Relaxed point defects in V2O5 (Pnma)

Each is one defect in a periodic cell, named by the atoms that it adds and removes. Nearby atoms may have rearranged, and its site needn't be the most stable one. Unless it was free, the lattice is the bulk crystal's, which may come from another functional.

Cr in place of one V atom (CrO60V23, charge -1, atomic moments summing to 1.9 μB), loosely relaxed in HSE06:
84
Lattice="0 0 9.849 9.8973 0 0 0 10.6659 0" pbc="T T T"
Cr 3.753 0.886 0.015
V 3.695 4.444 0.137
V 3.697 7.996 0.135
O 4.206 2.649 0.346
O 4.226 6.22 0.327
O 4.209 9.791 0.347
O 0.656 2.664 0.433
O 0.641 6.22 0.42
O 0.657 9.777 0.427
V 0.679 4.445 1.022
V 0.68 7.997 1.018
V 0.754 0.887 1.055
O 6.965 2.66 1.228
O 7.037 6.218 1.226
O 6.97 9.783 1.225
O 2.457 0.885 1.293
O 2.409 4.449 1.368
O 2.41 7.995 1.366
O 9.852 4.446 2.424
O 9.852 8 2.42
O 0.059 0.884 2.478
O 4.909 0.883 2.513
O 4.899 4.447 2.501
O 4.9 8.001 2.506
O 7.38 0.886 3.513
O 7.367 4.438 3.528
O 7.368 8.007 3.53
O 2.084 2.67 3.763
O 2.046 6.218 3.822
O 2.087 9.775 3.764
V 5.66 0.888 3.889
V 5.65 4.445 3.883
V 5.651 7.999 3.887
O 5.578 2.667 4.486
O 5.581 6.221 4.484
O 5.581 9.776 4.493
O 9.195 2.665 4.57
O 9.18 6.221 4.581
O 9.197 9.777 4.57
V 8.663 0.887 4.753
V 8.656 4.443 4.767
V 8.658 7.999 4.768
V 1.235 2.665 5.083
V 1.236 9.778 5.084
V 1.217 6.22 5.159
O 0.706 0.888 5.282
O 4.325 0.888 5.347
O 0.692 4.431 5.286
O 4.325 4.444 5.346
O 0.695 8.01 5.285
O 4.327 7.999 5.352
V 4.25 2.668 5.944
V 4.251 9.776 5.948
V 4.26 6.22 5.955
O 7.807 0.886 6.069
O 7.808 4.435 6.089
O 7.812 8.008 6.091
O 2.534 2.663 6.318
O 2.556 6.219 6.349
O 2.535 9.783 6.319
O 4.996 2.668 7.329
O 0.091 6.216 7.289
O 5.011 6.216 7.336
O 4.996 9.78 7.333
O 0.024 2.642 7.438
O 0.024 9.804 7.435
O 7.462 2.607 8.513
O 7.451 6.217 8.526
O 7.462 9.839 8.511
O 2.958 0.885 8.56
O 2.868 4.44 8.649
O 2.872 8.002 8.647
V 9.295 6.219 8.729
V 9.199 2.658 8.844
V 9.2 9.783 8.841
O 9.259 4.395 9.426
O 9.261 8.045 9.42
O 5.582 0.888 9.489
O 9.286 0.887 9.478
O 5.632 4.416 9.519
O 5.635 8.024 9.52
V 6.163 2.684 9.725
V 6.232 6.22 9.72
V 6.165 9.757 9.724

F in place of one O atom (FO59V24, atomic moments summing to 1 μB), loosely relaxed in r2SCAN+rVV10:
84
Lattice="0 0 9.849 9.8973 0 0 0 10.6659 0" pbc="T T T"
V 3.716 4.438 0.205
V 3.714 8.005 0.2
O 0.635 2.664 0.432
O 0.646 6.218 0.417
O 4.24 6.219 0.355
O 0.635 9.771 0.434
V 3.814 0.89 0.463
O 4.299 2.663 0.483
O 4.298 9.775 0.475
V 0.588 0.883 1.07
O 7.143 2.689 1.129
V 0.691 4.435 1.052
O 7.076 6.22 1.131
V 0.691 7.997 1.053
O 7.14 9.746 1.129
O 2.378 0.888 1.403
O 2.416 4.438 1.443
O 2.416 7.999 1.442
O 4.839 0.883 2.367
O 4.889 4.49 2.449
O 9.765 0.886 2.499
O 9.841 4.446 2.469
O 4.889 7.951 2.451
O 9.842 7.989 2.47
O 7.302 0.886 3.487
O 7.358 4.438 3.469
O 7.358 8 3.469
V 5.59 0.885 3.812
O 2.132 2.657 3.779
O 2.137 6.219 3.788
O 2.134 9.781 3.78
V 5.639 4.451 3.859
V 5.64 7.987 3.86
O 5.54 2.655 4.437
O 5.542 9.781 4.44
O 9.194 2.661 4.539
O 5.593 6.219 4.505
O 9.202 6.217 4.543
O 9.194 9.773 4.538
V 8.648 0.883 4.723
V 8.651 4.441 4.723
V 8.651 7.993 4.722
V 1.245 2.661 5.104
V 1.251 6.218 5.113
V 1.246 9.774 5.105
O 0.687 0.884 5.291
O 4.304 0.886 5.319
O 0.704 4.436 5.296
O 0.704 7.999 5.296
O 4.324 4.44 5.368
O 4.324 7.997 5.37
V 4.246 2.661 5.97
V 4.26 6.219 5.995
V 4.246 9.778 5.972
O 7.787 0.885 6.064
O 7.769 4.44 6.051
O 7.77 7.997 6.051
O 2.529 2.641 6.368
O 2.538 6.218 6.375
O 2.529 9.795 6.37
O 5.005 2.635 7.376
O 0.068 2.652 7.382
O 0.063 6.218 7.365
O 5.008 6.218 7.406
O 0.065 9.785 7.381
O 5.005 9.806 7.377
O 7.486 2.673 8.381
O 7.488 6.219 8.396
O 7.484 9.763 8.381
O 2.846 4.376 8.718
O 2.841 8.063 8.715
F 2.98 0.889 8.77
V 9.208 2.671 8.789
V 9.214 6.219 8.78
V 9.205 9.767 8.789
O 9.218 0.885 9.422
O 9.263 4.444 9.399
O 9.263 7.993 9.4
O 5.705 0.886 9.524
O 5.658 4.435 9.469
O 5.656 8.001 9.467
V 6.199 6.217 9.649
V 6.234 2.67 9.666
V 6.229 9.764 9.667

F in place of one O atom (FO119V48, charge +1), relaxed in r2SCAN+rVV10:
168
Lattice="-9.8973 0 9.849 9.8973 0 9.849 0 10.6659 9.849" pbc="T T T"
O -0.081 0.888 2.473
O -2.573 0.889 3.453
O -0.703 2.664 4.543
V -1.248 0.889 4.721
V 1.256 2.668 5.12
O 0.689 0.889 5.294
O 0.701 4.442 5.3
O 4.324 0.89 5.382
O -2.133 0.889 6.044
O 2.542 2.654 6.383
O -4.864 2.646 7.367
O 0.066 2.653 7.383
O 0.083 6.212 7.384
O -2.406 2.671 8.385
O -2.393 6.218 8.399
O -7.084 0.888 8.72
O 2.858 4.42 8.747
F 2.963 0.89 8.813
V -0.693 2.671 8.788
V -0.672 6.218 8.791
O -0.662 0.889 9.435
O -0.613 4.437 9.414
O -0.608 7.994 9.404
O -4.248 0.888 9.47
O 5.707 0.888 9.533
O -4.25 4.443 9.471
V -3.697 2.663 9.647
V 6.256 2.68 9.631
V -3.688 6.215 9.645
V -6.203 0.888 10.047
V 3.725 4.465 10.085
O -5.644 2.663 10.221
O 4.247 6.223 10.229
V 3.842 0.887 10.332
O 0.645 2.648 10.294
O 4.29 2.636 10.277
O 0.643 6.213 10.3
O 0.635 9.775 10.299
V -9.21 0.887 10.919
V 0.63 0.889 10.899
V 0.697 4.444 10.916
V 0.694 7.998 10.918
O -2.808 2.662 10.969
O 7.146 2.703 10.955
O -2.814 6.212 10.977
O -7.491 0.888 11.309
O 2.414 0.888 11.292
O 2.419 4.416 11.32
O 2.415 7.999 11.306
O 4.851 0.888 12.204
O -5.014 0.89 12.309
O -0.105 0.89 12.312
O -5.013 4.429 12.305
O -0.068 4.441 12.317
O 4.892 4.47 12.271
O -0.064 7.997 12.324
O 4.885 8.017 12.306
O -2.541 0.889 13.343
O -2.539 4.438 13.332
O 7.359 4.446 13.316
O -2.54 7.999 13.315
V 5.618 0.889 13.646
O -7.762 2.666 13.64
O 2.126 2.654 13.627
O -7.762 6.219 13.635
O 2.135 6.225 13.635
O 2.135 9.779 13.639
V -4.265 0.89 13.722
V -4.261 4.434 13.717
V 5.639 4.458 13.689
V -4.259 7.987 13.688
V 5.637 8.012 13.717
O -4.321 2.663 14.348
O 5.56 2.656 14.27
O -4.324 6.218 14.322
O 5.574 6.227 14.321
O -4.338 9.788 14.271
O -0.699 2.666 14.414
O -0.697 6.223 14.405
O -0.703 9.781 14.392
V -1.256 0.888 14.601
V -1.251 4.444 14.589
V 8.647 4.445 14.581
V -1.251 7.998 14.58
V 1.255 2.666 14.963
V -8.639 6.222 14.966
V 1.258 6.223 14.966
V 1.256 9.778 14.968
O 0.7 0.889 15.149
O 0.707 4.444 15.144
O 0.7 8.003 15.148
O 4.338 0.889 15.164
O -5.564 4.443 15.235
O 4.344 4.439 15.202
O -5.555 8.005 15.202
O 4.335 8.002 15.235
V 4.273 2.662 15.809
V -5.625 6.224 15.836
V 4.273 6.219 15.836
V -5.624 9.781 15.809
O -2.131 0.888 15.934
V -5.631 2.664 15.857
O -2.128 4.45 15.92
O 7.762 4.443 15.907
O -2.135 8.002 15.906
O 7.77 7.995 15.919
V 4.267 9.781 15.857
O 2.557 2.654 16.21
O -7.346 6.229 16.221
O 2.552 6.214 16.221
O 2.542 9.79 16.231
O 0.109 2.671 17.235
O -4.872 6.231 17.248
O 0.083 6.231 17.233
O 5.026 6.212 17.247
O -4.864 9.796 17.216
O 0.067 9.791 17.233
O -4.88 2.649 17.271
O 5.017 9.794 17.271
O -2.379 2.67 18.219
O -2.393 6.225 18.248
O -2.405 9.772 18.235
O 7.518 9.771 18.218
V -0.655 2.667 18.636
O 2.817 4.433 18.565
V -0.672 6.223 18.641
O -7.08 8.01 18.566
O 2.857 8.021 18.594
V -0.692 9.772 18.638
V 9.242 9.773 18.635
O -0.61 0.887 19.245
O -4.243 4.438 19.327
O -0.608 4.447 19.253
O -4.249 7.999 19.321
O -0.613 8.005 19.263
O 5.653 8.003 19.326
V -3.688 6.227 19.494
V -3.696 9.779 19.496
V 6.255 9.761 19.479
V 3.698 4.429 19.892
V -6.199 8.012 19.893
V 3.724 7.975 19.932
O 0.635 2.665 20.148
O 0.642 6.228 20.15
O 4.246 6.218 20.077
O -5.644 9.779 20.071
O 0.644 9.795 20.144
O 4.288 9.805 20.124
V 0.693 4.443 20.766
O -2.814 6.229 20.826
V 0.697 7.998 20.765
O 7.145 9.738 20.803
O -2.807 9.78 20.819
O 2.414 4.443 21.153
O 2.418 8.026 21.167
O 4.891 7.975 22.12
O -0.064 4.444 22.173
O -0.068 8.001 22.166
O -2.539 8.006 23.18
O 2.126 9.791 23.475
O -4.321 9.782 24.197
O -0.697 6.221 24.253
O -0.699 9.778 24.262
V -1.25 7.999 24.437
V 1.255 9.78 24.81
O 0.708 8 24.992
O 2.557 9.79 26.058
O 0.11 9.77 27.083

F in place of one O atom (FO59V24, charge +1), loosely relaxed in HSE06:
84
Lattice="0 0 9.849 9.8973 0 0 0 10.6659 0" pbc="T T T"
V 3.719 4.451 0.194
V 3.72 7.986 0.193
O 0.628 2.648 0.446
O 4.277 2.628 0.412
O 0.639 6.221 0.441
O 4.231 6.22 0.366
O 0.632 9.796 0.441
O 4.278 9.813 0.412
V 3.833 0.885 0.451
V 0.627 0.888 1.033
V 0.698 4.447 1.043
V 0.7 7.997 1.04
O 7.087 2.694 1.133
O 7.089 9.748 1.131
O 7.024 6.219 1.154
O 2.417 0.886 1.392
O 2.419 4.415 1.41
O 2.42 8.028 1.41
O 4.856 0.885 2.388
O 9.791 0.884 2.418
O 9.841 4.446 2.42
O 9.841 8.001 2.416
O 4.907 4.453 2.466
O 4.908 7.993 2.469
O 7.303 0.886 3.542
O 7.351 4.44 3.543
O 7.351 8.005 3.545
O 2.049 2.652 3.727
O 2.058 6.219 3.728
O 2.051 9.795 3.728
V 5.595 0.888 3.82
V 5.631 4.446 3.867
V 5.632 7.997 3.87
O 5.525 2.651 4.434
O 5.526 9.792 4.438
O 5.547 6.221 4.469
O 9.17 2.661 4.576
O 9.184 6.221 4.577
O 9.173 9.782 4.576
V 8.635 0.888 4.782
V 8.644 4.446 4.782
V 8.646 7.997 4.782
V 1.224 2.665 5.063
V 1.234 6.221 5.063
V 1.226 9.78 5.064
O 0.674 0.889 5.268
O 4.327 0.889 5.315
O 0.694 4.44 5.265
O 0.697 8.003 5.264
O 4.344 4.438 5.361
O 4.346 8.005 5.366
V 4.247 2.661 5.951
V 4.256 6.22 5.961
V 4.249 9.783 5.953
O 7.808 0.886 6.112
O 7.813 4.449 6.112
O 7.816 7.996 6.113
O 2.529 2.649 6.292
O 2.535 6.219 6.293
O 2.53 9.798 6.293
O 4.982 2.638 7.346
O 4.983 9.811 7.349
O 0.072 2.655 7.431
O 0.058 6.218 7.424
O 4.986 6.216 7.358
O 0.073 9.792 7.428
O 7.497 2.669 8.42
O 7.498 9.775 8.418
O 7.494 6.219 8.457
O 2.893 4.417 8.711
O 2.894 8.022 8.711
F 2.996 0.885 8.785
V 9.214 2.673 8.808
V 9.217 6.221 8.81
V 9.216 9.771 8.805
O 9.246 0.888 9.43
O 9.294 4.44 9.412
O 9.297 8.003 9.407
O 5.643 4.436 9.495
O 5.644 8.005 9.494
O 5.689 0.888 9.554
V 6.235 2.679 9.665
V 6.194 6.22 9.673
V 6.236 9.763 9.663

F in place of one O atom (FO59V24, atomic moments summing to 1 μB), loosely relaxed in HSE06:
84
Lattice="0 0 9.849 9.8973 0 0 0 10.6659 0" pbc="T T T"
V 3.741 4.433 0.173
V 3.741 7.999 0.17
O 4.261 6.216 0.337
V 3.837 0.883 0.394
O 0.599 2.668 0.441
O 0.632 6.219 0.408
O 0.599 9.77 0.437
O 4.322 2.692 0.462
O 4.323 9.74 0.458
V 0.7 4.443 1.027
V 0.701 7.996 1.024
V 0.641 0.885 1.055
O 7.106 2.699 1.179
O 7.043 6.216 1.166
O 7.106 9.731 1.177
O 2.34 0.881 1.396
O 2.417 4.45 1.384
O 2.418 7.99 1.381
O 4.85 0.881 2.412
O 9.795 0.882 2.448
O 9.857 4.46 2.418
O 9.858 7.982 2.415
O 4.905 4.502 2.499
O 4.904 7.944 2.503
O 7.299 0.883 3.53
O 7.355 4.444 3.534
O 7.356 7.997 3.536
O 2.07 2.664 3.742
O 2.074 9.777 3.744
V 5.591 0.886 3.829
O 2.077 6.217 3.754
V 5.639 4.453 3.889
V 5.64 7.989 3.893
O 5.523 2.656 4.437
O 5.525 9.784 4.443
O 5.581 6.22 4.52
O 9.179 2.663 4.555
O 9.19 6.219 4.569
O 9.182 9.775 4.554
V 8.648 0.885 4.743
V 8.652 4.443 4.764
V 8.654 7.995 4.764
V 1.227 2.663 5.067
V 1.236 6.219 5.078
V 1.229 9.777 5.067
O 0.683 0.887 5.256
O 4.302 0.887 5.308
O 0.696 4.438 5.266
O 0.7 8 5.265
O 4.331 4.441 5.367
O 4.333 7.999 5.375
V 4.234 2.659 5.944
V 4.234 9.783 5.948
V 4.252 6.219 5.976
O 7.833 0.883 6.081
O 7.817 4.441 6.093
O 7.82 7.999 6.094
O 2.518 2.65 6.305
O 2.53 6.216 6.314
O 2.518 9.793 6.307
O 4.981 2.628 7.328
O 4.981 9.818 7.332
O 0.045 2.651 7.42
O 0.049 6.215 7.394
O 4.986 6.214 7.367
O 0.045 9.792 7.416
O 7.483 2.672 8.447
O 7.495 6.215 8.445
O 7.483 9.766 8.444
F 2.951 0.881 8.736
O 2.919 4.38 8.686
O 2.919 8.048 8.683
V 9.2 2.666 8.809
V 9.215 6.218 8.789
V 9.2 9.772 8.805
O 9.254 0.885 9.42
O 9.286 4.446 9.394
O 9.288 7.992 9.389
O 5.679 4.442 9.486
O 5.679 7.99 9.483
O 5.725 0.883 9.559
V 6.231 2.673 9.724
V 6.208 6.216 9.685
V 6.232 9.759 9.722
